Relaxed structures from a DFT study of Cd on Ga's site at the coherent twin boundary on (111) in GaSb (F-43m)

They can include metastable forms and reference structures, such as a clean host or a free molecule. Learned potentials proposed many of the starting structures, and made any amorphous part.

A guest at one site (CdGa119Sb120, charge -1), relaxed in r2SCAN:
240
Lattice="13.009 -7.5107 0 0 15.0215 0 0 0 35.4334" pbc="T T T"
Sb 6.505 -3.756 2.641
Sb 10.842 -3.756 2.643
Sb 0 0 2.644
Sb 4.335 -0.001 2.643
Sb 8.673 0 2.631
Sb 2.167 3.755 2.643
Sb 6.503 3.755 2.641
Sb 10.841 3.757 2.643
Sb 0 7.512 2.641
Sb 4.336 7.511 2.631
Sb 8.674 7.51 2.643
Sb 2.168 11.267 2.643
Ga 8.674 -5.008 3.53
Ga 2.168 -1.251 3.535
Ga 6.508 -1.25 3.522
Ga 10.838 -1.25 3.522
Ga 0 2.503 3.535
Ga 4.336 2.503 3.53
Ga 8.673 2.5 3.522
Ga 2.172 6.261 3.522
Ga 6.502 6.261 3.522
Ga 10.842 6.26 3.535
Ga 0 10.015 3.53
Ga 4.337 10.011 3.522
Sb 8.675 -5.009 6.18
Sb 2.169 -1.253 6.185
Sb 6.511 -1.251 6.17
Sb 10.836 -1.246 6.17
Sb 0 2.505 6.185
Sb 4.333 2.502 6.18
Sb 8.67 2.497 6.17
Sb 2.172 6.265 6.17
Sb 6.497 6.26 6.17
Sb 10.839 6.258 6.185
Sb 0 10.018 6.18
Sb 4.339 10.008 6.17
Ga 10.841 -6.259 7.084
Ga 4.349 -2.51 7.05
Ga 8.676 -2.505 7.07
Ga 6.502 1.25 7.07
Ga 2.168 1.252 7.084
Ga 10.841 1.255 7.07
Ga 0 5.021 7.05
Ga 4.334 5.006 7.07
Ga 8.661 5 7.05
Ga 2.169 8.766 7.07
Ga 6.508 8.761 7.07
Ga 0 12.518 7.084
Sb 4.355 -2.515 9.71
Sb 8.679 -2.507 9.739
Sb 6.498 1.246 9.739
Sb 10.838 1.259 9.739
Sb -0.001 5.028 9.709
Sb 4.328 5.004 9.739
Sb 8.653 4.996 9.709
Sb 2.169 8.77 9.739
Sb 6.509 8.757 9.739
Sb 10.849 -6.265 9.751
Sb 2.158 1.246 9.751
Sb -0.001 12.528 9.751
Ga 13.008 -4.969 10.626
Ga 6.508 -1.259 10.626
Ga 10.843 -1.245 10.626
Ga 4.327 2.498 10.632
Ga 8.663 2.502 10.626
Ga 13.008 2.512 10.632
Ga 10.805 6.238 10.626
Ga 2.163 6.266 10.626
Ga 6.498 6.251 10.626
Ga 4.343 10.013 10.626
Ga 8.679 10.009 10.632
Ga 2.201 13.749 10.626
Sb 2.244 -1.296 13.247
Sb 0 2.591 13.247
Sb 10.765 6.215 13.247
Sb 8.689 -5.017 13.284
Sb 6.532 -1.262 13.278
Sb 10.837 -1.223 13.278
Sb 4.32 2.494 13.284
Sb 8.65 2.486 13.278
Sb 6.477 6.248 13.278
Sb 2.173 6.288 13.278
Sb 0 10.033 13.284
Sb 4.359 9.997 13.278
Ga 10.854 -3.724 14.14
Ga 4.357 -0.028 14.14
Ga 2.154 3.787 14.14
Ga 10.806 3.751 14.14
Ga 8.651 7.482 14.141
Ga 2.201 11.262 14.14
Ga 6.52 -3.765 14.153
Cd 0 0 14.166
Ga 8.672 0 14.157
Ga 6.488 3.746 14.153
Ga 0 7.529 14.153
Ga 4.336 7.511 14.157
Sb 6.506 -3.756 16.813
Sb 10.844 -3.766 16.807
Sb 4.325 0.002 16.807
Sb 8.672 0 16.816
Sb 2.164 3.745 16.807
Sb 6.503 3.754 16.813
Sb 10.848 3.763 16.807
Sb 0 7.513 16.813
Sb 4.336 7.51 16.816
Sb 8.683 7.513 16.807
Sb 2.161 11.274 16.807
Sb 0 0 16.919
Ga 10.848 -6.264 17.734
Ga 4.332 -2.502 17.689
Ga 8.681 -2.51 17.691
Ga 2.159 1.246 17.734
Ga 6.494 1.246 17.691
Ga 10.84 1.261 17.691
Ga -0.001 5.003 17.689
Ga 4.327 5.001 17.691
Ga 8.675 5.008 17.689
Ga 2.167 8.772 17.691
Ga 6.512 8.757 17.691
Ga -0.001 12.527 17.734
Sb 10.822 -6.249 20.384
Sb 4.335 -2.503 20.351
Sb 8.671 -2.505 20.354
Sb 2.186 1.262 20.384
Sb 6.504 1.254 20.353
Sb 10.842 1.25 20.353
Sb 0 5.005 20.351
Sb 4.338 5.006 20.353
Sb 8.674 5.008 20.351
Sb 2.166 8.761 20.353
Sb 6.504 8.764 20.353
Sb 0 12.497 20.385
Ga 2.167 -1.252 21.241
Ga 6.502 -1.251 21.234
Ga 10.84 -1.254 21.234
Ga -0.001 2.502 21.241
Ga 8.673 2.503 21.234
Ga 2.168 6.257 21.234
Ga 6.505 6.26 21.234
Ga 10.841 6.259 21.241
Ga 4.334 10.014 21.234
Ga 8.66 -5.001 21.259
Ga 4.347 2.51 21.259
Ga -0.001 10 21.259
Sb 8.665 -5.003 23.91
Sb 2.17 -1.253 23.898
Sb 6.504 -1.251 23.893
Sb 10.841 -1.253 23.893
Sb 0 2.506 23.898
Sb 4.344 2.508 23.91
Sb 8.673 2.504 23.893
Sb 2.168 6.258 23.893
Sb 6.505 6.259 23.893
Sb 10.839 6.258 23.898
Sb 0 10.005 23.91
Sb 4.336 10.014 23.893
Ga 6.497 -3.752 24.791
Ga 10.839 -3.755 24.785
Ga -0.001 0 24.782
Ga 4.337 0 24.785
Ga 8.672 0 24.781
Ga 2.169 3.756 24.785
Ga 6.51 3.759 24.791
Ga 10.84 3.754 24.785
Ga -0.001 7.503 24.791
Ga 4.336 7.51 24.781
Ga 8.671 7.511 24.785
Ga 2.168 11.264 24.785
Sb 6.502 -3.753 27.463
Sb 10.841 -3.755 27.459
Sb 0.001 0 27.457
Sb 4.338 0 27.459
Sb 8.673 0 27.457
Sb 2.169 3.756 27.459
Sb 6.508 3.757 27.463
Sb 10.841 3.755 27.459
Sb 0.001 7.507 27.463
Sb 4.337 7.511 27.457
Sb 8.673 7.511 27.459
Sb 2.169 11.266 27.459
Ga 8.673 -5.006 28.345
Ga 2.169 -1.251 28.347
Ga 10.841 -1.252 28.349
Ga 6.506 -1.25 28.349
Ga 0.001 2.504 28.346
Ga 4.338 2.505 28.345
Ga 8.675 2.503 28.349
Ga 2.171 6.259 28.349
Ga 6.505 6.261 28.349
Ga 10.842 6.26 28.346
Ga 0.001 10.014 28.345
Ga 4.336 10.014 28.349
Sb 8.673 -5.008 30.997
Sb 2.168 -1.252 30.999
Sb 6.505 -1.252 31
Sb 10.84 -1.252 31
Sb 0 2.503 30.998
Sb 4.336 2.503 30.997
Sb 8.673 2.503 31
Sb 2.169 6.259 31
Sb 6.504 6.259 31
Sb 10.841 6.259 30.998
Sb 0 10.015 30.997
Sb 4.336 10.014 31
Ga 10.841 -6.259 31.883
Ga 4.337 -2.503 31.883
Ga 8.673 -2.505 31.883
Ga 2.169 1.252 31.883
Ga 6.504 1.253 31.883
Ga 10.842 1.253 31.883
Ga 0 5.007 31.883
Ga 4.337 5.006 31.883
Ga 8.673 5.007 31.883
Ga 2.168 8.763 31.883
Ga 6.506 8.763 31.883
Ga 0 12.518 31.883
Sb 10.841 -6.259 34.537
Sb 4.336 -2.504 34.537
Sb 8.673 -2.505 34.535
Sb 2.168 1.252 34.537
Sb 6.503 1.252 34.535
Sb 10.842 1.253 34.536
Sb 0 5.007 34.537
Sb 4.336 5.005 34.535
Sb 8.673 5.007 34.537
Sb 2.167 8.764 34.535
Sb 6.506 8.763 34.535
Sb 0 12.518 34.537
Ga 6.505 -3.755 35.423
Ga 10.842 -3.756 35.424
Ga 0.001 0 35.425
Ga 4.336 0 35.424
Ga 8.673 0 35.415
Ga 2.168 3.755 35.425
Ga 6.505 3.755 35.423
Ga 10.842 3.756 35.424
Ga 0.001 7.511 35.423
Ga 4.337 7.511 35.415
Ga 8.674 7.511 35.424
Ga 2.169 11.267 35.424

A guest at one site (CdGa119Sb120, charge -1), relaxed in r2SCAN:
240
Lattice="13.009 -7.5107 0 0 15.0215 0 0 0 35.4334" pbc="T T T"
Sb 6.503 -3.754 2.635
Sb 10.848 -3.764 2.63
Sb 4.326 -0.002 2.63
Sb 8.673 0 2.639
Sb 2.161 3.747 2.63
Sb 6.506 3.756 2.635
Sb 10.845 3.766 2.63
Sb 0 7.509 2.635
Sb 4.337 7.511 2.639
Sb 8.684 7.509 2.629
Sb 2.165 11.277 2.63
Sb 0 0 2.739
Ga 8.677 -5.009 3.512
Ga 10.842 -1.262 3.513
Ga 6.496 -1.247 3.513
Ga 4.334 2.502 3.511
Ga 8.682 2.51 3.513
Ga 2.169 6.249 3.513
Ga 6.515 6.264 3.513
Ga 0.001 10.018 3.511
Ga 4.328 10.021 3.513
Ga 2.161 -1.246 3.555
Ga 0.001 2.494 3.555
Ga 10.85 6.265 3.555
Sb 8.674 -5.008 6.172
Sb 2.186 -1.262 6.204
Sb 6.505 -1.254 6.174
Sb 10.843 -1.251 6.174
Sb 0 2.525 6.204
Sb 4.335 2.503 6.172
Sb 8.671 2.505 6.174
Sb 10.823 6.249 6.204
Sb 2.166 6.26 6.174
Sb 6.505 6.256 6.174
Sb 0 10.016 6.172
Sb 4.339 10.016 6.174
Ga 10.843 -6.259 7.066
Ga 4.348 -2.51 7.085
Ga 8.676 -2.503 7.059
Ga 2.168 1.252 7.066
Ga 6.504 1.25 7.059
Ga 10.84 1.254 7.059
Ga 0.001 5.021 7.085
Ga 4.335 5.008 7.059
Ga 8.662 5.001 7.085
Ga 2.17 8.765 7.059
Ga 6.506 8.761 7.059
Ga 0.001 12.519 7.066
Sb 10.839 -6.258 9.742
Sb 8.674 -2.504 9.737
Sb 2.169 1.252 9.742
Sb 6.503 1.25 9.737
Sb 10.84 1.253 9.737
Sb 4.334 5.007 9.737
Sb 2.168 8.763 9.737
Sb 6.505 8.761 9.737
Sb -0.001 12.516 9.742
Sb 4.343 -2.508 9.755
Sb 0 5.015 9.755
Sb 8.665 5.003 9.755
Ga 8.671 -5.007 10.628
Ga 2.168 -1.253 10.627
Ga 6.509 -1.251 10.631
Ga 10.836 -1.249 10.631
Ga -0.001 2.504 10.628
Ga 4.336 2.503 10.628
Ga 8.67 2.498 10.631
Ga 2.17 6.262 10.631
Ga 6.498 6.259 10.631
Ga 10.839 6.258 10.628
Ga -0.001 10.013 10.628
Ga 4.337 10.009 10.631
Sb 8.672 -5.007 13.281
Sb 2.168 -1.252 13.281
Sb 6.507 -1.25 13.284
Sb 10.839 -1.251 13.284
Sb 0 2.504 13.281
Sb 4.338 2.504 13.281
Sb 8.673 2.501 13.284
Sb 2.171 6.26 13.284
Sb 6.503 6.26 13.284
Sb 10.841 6.259 13.281
Sb 0 10.013 13.281
Sb 4.336 10.012 13.284
Ga 6.503 -3.755 14.165
Ga 10.84 -3.756 14.164
Ga 0 0 14.165
Ga 4.336 0 14.164
Ga 8.672 0 14.172
Ga 2.168 3.755 14.164
Ga 6.505 3.755 14.165
Ga 10.841 3.755 14.164
Ga 0 7.51 14.165
Ga 4.336 7.51 14.172
Ga 8.672 7.511 14.164
Ga 2.168 11.266 14.164
Sb 6.504 -3.755 16.819
Sb 10.841 -3.756 16.819
Sb 0 0 16.82
Sb 4.336 0 16.819
Sb 8.673 0 16.825
Sb 2.168 3.755 16.819
Sb 6.505 3.756 16.819
Sb 10.841 3.755 16.819
Sb 0 7.51 16.819
Sb 4.336 7.511 16.824
Sb 8.673 7.511 16.819
Sb 2.168 11.266 16.819
Ga 10.84 -6.259 17.705
Ga 4.335 -2.504 17.705
Ga 8.672 -2.505 17.706
Ga 2.168 1.251 17.705
Ga 6.503 1.252 17.705
Ga 10.842 1.252 17.705
Ga 0 5.006 17.705
Ga 4.336 5.006 17.705
Ga 8.673 5.007 17.705
Ga 2.167 8.762 17.705
Ga 6.505 8.763 17.705
Ga 0 12.517 17.705
Sb 10.841 -6.259 20.359
Sb 4.336 -2.503 20.359
Sb 8.672 -2.505 20.358
Sb 2.169 1.252 20.359
Sb 6.504 1.253 20.358
Sb 10.842 1.251 20.358
Sb 0 5.006 20.359
Sb 4.337 5.006 20.358
Sb 8.673 5.007 20.359
Sb 2.167 8.762 20.358
Sb 6.505 8.764 20.358
Sb 0 12.517 20.359
Ga 8.672 -5.008 21.247
Ga 2.167 -1.252 21.245
Ga 6.504 -1.251 21.242
Ga 10.839 -1.253 21.242
Ga -0.001 2.502 21.246
Ga 4.336 2.503 21.247
Ga 8.674 2.502 21.242
Ga 2.169 6.258 21.242
Ga 6.504 6.26 21.242
Ga 10.841 6.259 21.245
Ga -0.001 10.014 21.247
Ga 4.335 10.013 21.242
Sb 8.672 -5.006 23.897
Sb 2.167 -1.251 23.896
Sb 10.839 -1.254 23.892
Sb 6.504 -1.249 23.892
Sb 0 2.502 23.896
Sb 4.338 2.504 23.897
Sb 8.676 2.503 23.892
Sb 2.171 6.257 23.892
Sb 6.505 6.262 23.892
Sb 10.842 6.26 23.896
Sb 0 10.013 23.897
Sb 4.334 10.013 23.892
Ga 6.499 -3.753 24.779
Ga 10.841 -3.756 24.787
Ga 0 0 24.793
Ga 4.335 -0.001 24.788
Ga 8.672 0 24.788
Ga 2.167 3.755 24.787
Ga 6.509 3.758 24.779
Ga 10.84 3.756 24.787
Ga 0 7.504 24.779
Ga 4.336 7.51 24.788
Ga 8.673 7.51 24.787
Ga 2.168 11.267 24.787
Sb 6.493 -3.748 27.444
Sb 6.518 3.763 27.444
Sb 0.001 7.497 27.444
Sb 10.841 -3.759 27.455
Sb 0.001 0 27.462
Sb 4.334 0.002 27.455
Sb 8.674 0 27.457
Sb 2.169 3.752 27.455
Sb 10.845 3.757 27.455
Sb 4.337 7.511 27.457
Sb 8.677 7.513 27.455
Sb 2.166 11.268 27.455
Ga 8.659 -4.998 28.328
Ga 10.841 -1.256 28.347
Ga 6.502 -1.247 28.347
Ga 4.353 2.513 28.328
Ga 8.679 2.506 28.347
Ga 2.171 6.255 28.347
Ga 6.51 6.264 28.347
Ga 0.002 9.998 28.328
Ga 4.333 10.016 28.347
Ga 2.169 -1.251 28.36
Ga 0.002 2.504 28.36
Ga 10.843 6.26 28.36
Sb 8.655 -4.997 30.967
Sb 10.84 -1.259 30.996
Sb 2.159 -1.247 31.007
Sb 6.499 -1.248 30.996
Sb 0 2.493 31.007
Sb 4.355 2.514 30.967
Sb 8.679 2.507 30.996
Sb 2.169 6.252 30.996
Sb 6.511 6.263 30.996
Sb 10.85 6.264 31.007
Sb 0 9.993 30.967
Sb 4.33 10.017 30.996
Ga 10.808 -6.239 31.878
Ga 4.329 -2.498 31.886
Ga 8.666 -2.502 31.878
Ga 10.844 1.245 31.878
Ga 2.202 1.271 31.878
Ga 6.51 1.258 31.878
Ga 0.001 4.998 31.886
Ga 4.345 5.009 31.878
Ga 8.682 5.012 31.886
Ga 2.166 8.756 31.878
Ga 6.5 8.769 31.878
Ga 0.001 12.479 31.878
Sb 10.765 -6.215 34.501
Sb 4.32 -2.494 34.54
Sb 8.651 -2.486 34.533
Sb 10.836 1.223 34.533
Sb 2.245 1.296 34.501
Sb 6.532 1.262 34.533
Sb 0 4.988 34.54
Sb 4.359 5.025 34.533
Sb 8.69 5.017 34.54
Sb 2.173 8.735 34.533
Sb 6.477 8.773 34.533
Sb 0 12.43 34.501
Ga 10.808 -3.751 35.396
Ga 6.49 -3.746 35.409
Cd 0.001 0 35.419
Ga 4.358 0.028 35.396
Ga 8.673 0 35.413
Ga 10.855 3.724 35.396
Ga 2.203 3.76 35.396
Ga 6.521 3.765 35.409
Ga 0.001 7.493 35.409
Ga 4.337 7.511 35.413
Ga 8.652 7.539 35.396
Ga 2.155 11.235 35.396
